Relaxed structures: R-3m HgIn(01-12) on Pmmn Cu3Sn(100)

3 cells of HgIn(01-12) on 2 of Cu3Sn(100), with [01-1-1] along [001]; the film is strained by −0.8% and −1.2% in the plane and +1.4% along its normal. The learned potential PET-MAD placed the film on the substrate, for up to three pairs of terminations. DFT then relaxed up to 6 Å on each side of the interface, with the rest of the substrate held and the rest of the film rigid, and the same atoms of each slab alone.

The interface (36 Cu, 15 Hg, 15 In and 12 Sn atoms), relaxed in r2SCAN+rVV10:
78
Lattice="4.7566 0 0 0 10.9189 0 0 0 38.4" pbc="T T F"
Sn 3.991 2.734 6.671
Sn 3.991 8.193 6.671
Cu 3.821 0.003 7.009
Cu 1.628 1.413 7.007
Cu 1.627 4.05 7.008
Cu 3.821 5.463 7.009
Cu 1.628 6.873 7.007
Cu 1.627 9.509 7.008
Sn 0.779 0.002 9.072
Cu 3.153 1.422 9.062
Cu 0.868 2.732 9.078
Cu 3.155 4.039 9.061
Sn 0.779 5.462 9.072
Cu 3.153 6.882 9.062
Cu 0.868 8.192 9.078
Cu 3.155 9.498 9.061
Cu 3.798 0 11.178
Cu 1.64 1.387 11.194
Sn 4.007 2.73 11.233
Cu 1.639 4.073 11.193
Cu 3.798 5.459 11.178
Cu 1.64 6.846 11.194
Sn 4.007 8.189 11.233
Cu 1.639 9.533 11.193
Sn 0.734 0.001 13.318
Cu 3.109 1.337 13.34
Cu 0.956 2.732 13.343
Cu 3.102 4.131 13.344
Sn 0.732 5.46 13.329
Cu 3.102 6.79 13.345
Cu 0.957 8.189 13.343
Cu 3.109 9.584 13.339
Cu 3.821 0.002 15.495
Cu 1.632 1.363 15.468
Sn 3.993 2.727 15.465
Cu 1.629 4.087 15.493
Cu 3.808 5.462 15.508
Cu 1.629 6.836 15.491
Sn 3.993 8.197 15.465
Cu 1.633 9.56 15.469
Sn 0.753 0.004 17.639
Cu 0.872 2.713 17.623
Cu 3.104 4.039 17.646
Cu 3.103 6.882 17.643
Cu 0.876 8.215 17.621
Cu 3.123 1.405 17.66
Sn 0.741 5.464 17.669
Cu 3.124 9.517 17.664
Hg 4.371 3.567 19.988
Hg 4.357 7.408 19.974
In 1.906 1.861 20.127
In 1.892 9.114 20.139
In 2.187 5.482 20.329
Hg 4.182 0.028 20.35
In 0.284 3.675 22.876
In 0.286 7.33 22.861
Hg 2.684 1.876 23.043
Hg 2.686 9.124 23.048
In 0.34 0.041 23.119
Hg 2.637 5.508 23.187
Hg 1.36 0.029 25.878
In 3.739 1.849 25.878
Hg 1.36 3.669 25.878
In 3.739 5.489 25.878
Hg 1.36 7.308 25.878
In 3.739 9.128 25.878
In 2.387 0.03 28.676
In 2.387 3.67 28.676
In 2.387 7.309 28.676
Hg 4.739 1.849 28.773
Hg 4.739 5.488 28.773
Hg 4.739 9.128 28.773
In 1.433 1.88 31.444
In 1.433 5.52 31.444
In 1.433 9.16 31.444
Hg 3.807 0.058 31.776
Hg 3.807 3.698 31.776
Hg 3.807 7.338 31.776

The strained slab of R-3m HgIn(01-12) alone (15 Hg and 15 In atoms), relaxed in r2SCAN+rVV10:
30
Lattice="4.7566 0 0 0 10.9189 0 0 0 25.6" pbc="T T F"
Hg 3.512 0.031 6.96
Hg 3.512 3.671 6.96
Hg 3.512 7.311 6.96
In 1.14 1.851 7.311
In 1.14 5.49 7.311
In 1.14 9.13 7.311
Hg 2.614 1.854 9.947
Hg 2.614 5.494 9.947
Hg 2.614 9.134 9.947
In 0.199 0.035 10.022
In 0.199 3.674 10.022
In 0.199 7.314 10.022
Hg 1.231 0.039 12.799
In 3.61 1.859 12.799
Hg 1.231 3.679 12.799
In 3.61 5.498 12.799
Hg 1.231 7.318 12.799
In 3.61 9.138 12.799
In 2.258 0.04 15.597
In 2.258 3.68 15.597
In 2.258 7.319 15.597
Hg 4.61 1.858 15.693
Hg 4.61 5.498 15.693
Hg 4.61 9.138 15.693
In 1.304 1.89 18.365
In 1.304 5.53 18.365
In 1.304 9.17 18.365
Hg 3.678 0.068 18.696
Hg 3.678 3.708 18.696
Hg 3.678 7.348 18.696
